Relaxed surfaces of ZrO2 (R-3)

Miller indices refer to the conventional cell with roughly a = 9.6 Å, c = 8.8 Å. A slab's termination, or an adsorbate's site, needn't be the most stable one. Unless it was free, the lattice is the bulk crystal's, which may come from another functional.

A (10-11) slab (24 O and 12 Zr atoms), relaxed in r2SCAN:
36
Lattice="6.2248 0 0 -1.0882 6.129 0 0 0 26.1184" pbc="T T F"
O -0.066 3.647 7.435
O 4.931 1.007 7.712
O 2.902 4.267 8.039
Zr 4.452 2.945 8.094
Zr 1.033 4.492 8.83
O 1.324 0.223 8.964
Zr 4.105 6.128 9.357
O 3.907 1.872 9.814
O 5.062 4.203 9.752
O 1.143 3.165 10.441
O 2.333 5.529 10.431
Zr 2.032 1.277 10.577
O -0.153 1.001 10.922
Zr 5.253 2.801 11.406
O 3.304 3.011 12.035
Zr 1.914 4.549 12.263
O 2.184 0.556 12.423
O -0.027 4.16 12.648
O 5.163 1.969 13.47
O 2.952 5.573 13.695
Zr 3.223 1.58 13.856
O 1.832 3.118 14.083
Zr -0.116 3.328 14.713
O 5.29 5.128 15.196
Zr 3.104 4.852 15.541
O 2.804 0.599 15.687
O 3.994 2.964 15.677
O 1.23 4.257 16.304
O 0.075 1.926 16.366
Zr 1.032 0.001 16.762
O 3.812 5.906 17.154
Zr 4.103 1.637 17.288
Zr 0.685 3.184 18.024
O 2.234 1.862 18.08
O 0.205 5.122 18.407
O 5.203 2.482 18.683

A (11-20) slab (36 O and 18 Zr atoms), relaxed in r2SCAN:
54
Lattice="6.2248 0 0 -2.1764 7.695 0 0 0 28.0942" pbc="T T F"
O 2.759 3.845 7.708
O 1.082 0.159 7.754
Zr 1.846 2.163 8.044
O -0.141 2.423 8.244
O 1.993 6.481 8.209
Zr 5.395 0.462 8.736
O 3.378 1.087 8.814
O -0.939 4.882 8.837
Zr 0.064 6.662 8.996
Zr 3.1 5.005 9.312
O 3.965 6.754 9.874
O 1.713 2.611 10.031
Zr -0.226 3.493 10.149
O 1.212 5.206 10.396
O 5.244 1.571 10.535
O 0.131 7.496 10.82
O 3.978 3.881 10.944
Zr 3.288 1.581 11.043
O 0.008 3.863 12.281
Zr 0.794 6.056 12.336
O 4.045 0.114 12.553
O 2.806 2.396 12.858
O -1.102 6.141 12.961
Zr 4.155 4.336 13.123
O 2.194 4.896 13.391
O 0.194 0.927 13.782
Zr 0.954 2.812 13.792
Zr 4.183 1.036 14.302
O 4.942 2.921 14.312
O 0.766 6.646 14.704
Zr -1.195 7.206 14.971
O 4.062 5.401 15.133
O 2.331 1.451 15.236
O 1.092 3.733 15.541
Zr 2.167 5.486 15.758
O 2.952 7.679 15.813
Zr 1.848 2.266 17.051
O -1.017 7.662 17.15
O 2.829 4.047 17.274
O -0.107 2.276 17.559
O 1.748 6.336 17.698
Zr 5.363 0.354 17.945
O 3.424 1.236 18.063
O -1.005 4.789 18.22
Zr -0.14 6.537 18.782
Zr 2.897 4.88 19.098
O 1.759 2.76 19.28
O 3.899 6.66 19.257
Zr -0.259 3.386 19.358
O 5.277 1.424 19.85
O 0.968 5.061 19.885
Zr 3.291 1.684 20.05
O 4.055 3.689 20.34
O 2.377 0.003 20.386

A (41-50) slab (72 O and 36 Zr atoms), relaxed in r2SCAN:
108
Lattice="8.695 0 0 2.8983 14.5752 0 0 0 26.2953" pbc="T T F"
O 1.919 3.097 7.617
O 6.488 3.295 7.634
O 7.91 1.044 7.841
O 3.907 1.188 7.767
O 4.468 5.287 7.825
O 9.104 5.174 7.905
Zr 5.808 1.415 8.092
Zr 2.56 4.958 8.126
Zr 8.557 3.106 8.183
Zr 2.716 1.854 9.24
Zr 5.639 4.472 9.239
O 8.988 14.447 9.392
O 6.619 12.542 9.511
O 10.736 12.57 9.472
O 4.783 14.439 9.453
Zr 11.419 14.549 9.524
O 0.749 2.09 9.641
O 2.032 6.224 9.608
O 6.522 6.383 9.595
O 4.041 10.563 9.625
O 8.12 10.421 9.717
O 5.429 2.36 9.835
O 3.246 3.928 9.782
O 7.682 4.093 9.786
Zr 8.619 5.879 9.809
Zr 5.964 10.701 9.907
Zr 8.701 12.455 10.041
Zr 2.913 11.33 11.093
O 7.738 0.825 11.152
O 3.347 1.209 11.208
O 8.329 7.435 11.151
O 6.332 9.177 11.216
Zr 5.685 13.692 11.157
O 5.151 4.984 11.326
O 3.86 7.243 11.339
Zr 5.703 0.877 11.405
Zr 2.957 5.434 11.381
Zr 5.891 7.191 11.416
O 2.067 9.27 11.352
Zr 8.719 9.467 11.464
O 9.619 11.515 11.542
O 3.517 13.366 11.502
O 7.767 13.616 11.531
O 9.557 5.141 11.577
O 5.536 11.619 11.681
O 5.169 2.199 12.887
Zr 8.718 0.179 12.981
O 0.871 1.964 12.977
O 3.346 4.014 12.992
O 6.753 6.322 12.971
Zr 2.928 8.443 12.994
Zr 8.779 6.179 13.099
O 7.814 10.263 13.058
O 3.446 10.631 13.082
O 6.677 0.148 13.238
Zr 5.713 4.232 13.196
O 5.249 14.355 13.213
Zr 2.868 1.968 13.301
O 7.739 4.089 13.324
O 2.451 6.397 13.304
O 4.925 8.447 13.318
Zr 5.773 10.232 13.315
O 9.323 8.212 13.409
O 3.159 13.367 14.614
O 4.935 5.27 14.719
Zr 5.773 0.944 14.831
O 9.623 11.37 14.764
O 5.178 11.62 14.793
O 7.77 13.471 14.753
O 3.729 1.141 14.943
Zr 8.601 3.22 14.879
Zr 2.84 4.977 14.914
Zr 8.788 9.534 14.89
O 1.936 3.168 14.957
O 9.34 5.427 14.969
O 8.16 1.234 15.079
O 6.162 2.976 15.144
O 2.449 9.201 15.087
O 6.754 9.586 15.144
Zr 3.01 11.294 15.138
Zr 5.782 13.657 15.202
Zr 8.688 12.531 16.255
Zr 11.426 14.285 16.388
Zr 5.872 4.532 16.487
O 6.81 6.318 16.509
O 2.551 6.483 16.514
O 9.062 8.05 16.46
O 9.27 14.565 16.579
O 7.969 4.028 16.7
O 3.765 4.186 16.687
O 5.048 8.321 16.654
O 4.654 14.423 16.67
Zr 5.97 10.437 16.771
O 3.912 10.547 16.843
O 6.654 12.416 16.824
O 10.771 12.444 16.785
O 8.402 10.54 16.903
Zr 8.853 5.939 17.056
Zr 3.081 8.557 17.056
Zr 5.935 7.304 18.112
Zr 3.237 5.453 18.17
Zr 8.684 8.996 18.203
O 5.388 5.237 18.39
O 1.329 5.124 18.471
O 1.89 9.223 18.528
O 6.581 9.367 18.455
O 8.004 7.116 18.661
O 3.877 7.314 18.679

A (3-1-21) slab (48 O and 24 Zr atoms), relaxed in r2SCAN with the first 32 atoms held:
72
Lattice="6.2248 0 0 2.9602 12.4896 0 0 0 25.7271" pbc="T T F"
O 2.152 0.214 10.597
O 5.155 1.958 10.815
O 1.864 3.306 10.827
O 5.322 5.433 10.751
Zr 3.073 5.356 11.239
Zr 6.11 3.687 11.318
Zr 3.241 1.762 11.352
Zr 5.944 10.727 11.435
Zr 6.112 7.134 11.549
Zr 3.075 8.803 11.469
O 3.863 7.057 12.037
O 7.321 9.183 11.96
O 4.03 10.532 11.973
O 7.033 12.276 12.191
O 3.989 3.843 12.323
O 7.475 5.391 12.348
O 2.798 1.72 13.379
O 6.285 3.269 13.404
O 6.2 7.325 13.536
O 0.185 0.055 13.691
O 2.979 9.069 13.754
O 5.913 10.418 13.767
Zr 7.121 12.467 14.178
Zr 7.289 8.874 14.292
Zr 3.933 10.798 14.258
Zr 4.164 3.425 14.409
Zr 7.032 5.349 14.375
Zr 0.975 1.756 14.488
O 2.184 3.805 14.9
O 5.118 5.154 14.912
O 4.951 1.679 14.976
O 1.897 6.898 15.131
O 1.453 5.184 7.369
O 4.18 0.022 7.654
O 3.749 7.644 7.722
O 4.209 10.822 7.674
O 1.039 1.59 7.777
O 6.819 8.363 7.869
Zr 2.015 6.873 8.293
Zr 4.996 9.017 8.434
Zr 8.303 10.853 8.4
Zr 1.788 3.576 8.518
Zr 2.233 0.061 8.553
Zr 5.353 1.569 8.739
O 3.317 2.065 8.975
O 6.119 3.486 9.112
O 3 5.108 9.291
O 6.369 10.732 9.373
O 9.077 12.32 9.385
O 2.841 9.434 9.534
O 1.685 7.057 10.376
O 5.162 8.63 10.458
O 8.071 10.971 15.269
O 2.363 0.055 15.351
O 4.168 10.167 16.194
O 4.157 7.281 16.342
O 1.049 2.004 16.436
O 6.865 8.869 16.354
O 4.154 3.626 16.616
O 6.956 5.047 16.752
Zr 4.92 5.543 16.988
Zr 2.26 3.535 17.209
Zr 1.815 7.05 17.174
Zr 4.93 8.748 17.328
Zr 8.238 10.584 17.293
Zr 2.034 0.239 17.434
O 3.01 5.522 17.95
O 6.415 11.238 17.858
O 3.26 11.957 18.005
O 6.093 7.089 18.073
O 2.799 8.779 18.053
O 2.595 1.927 18.358
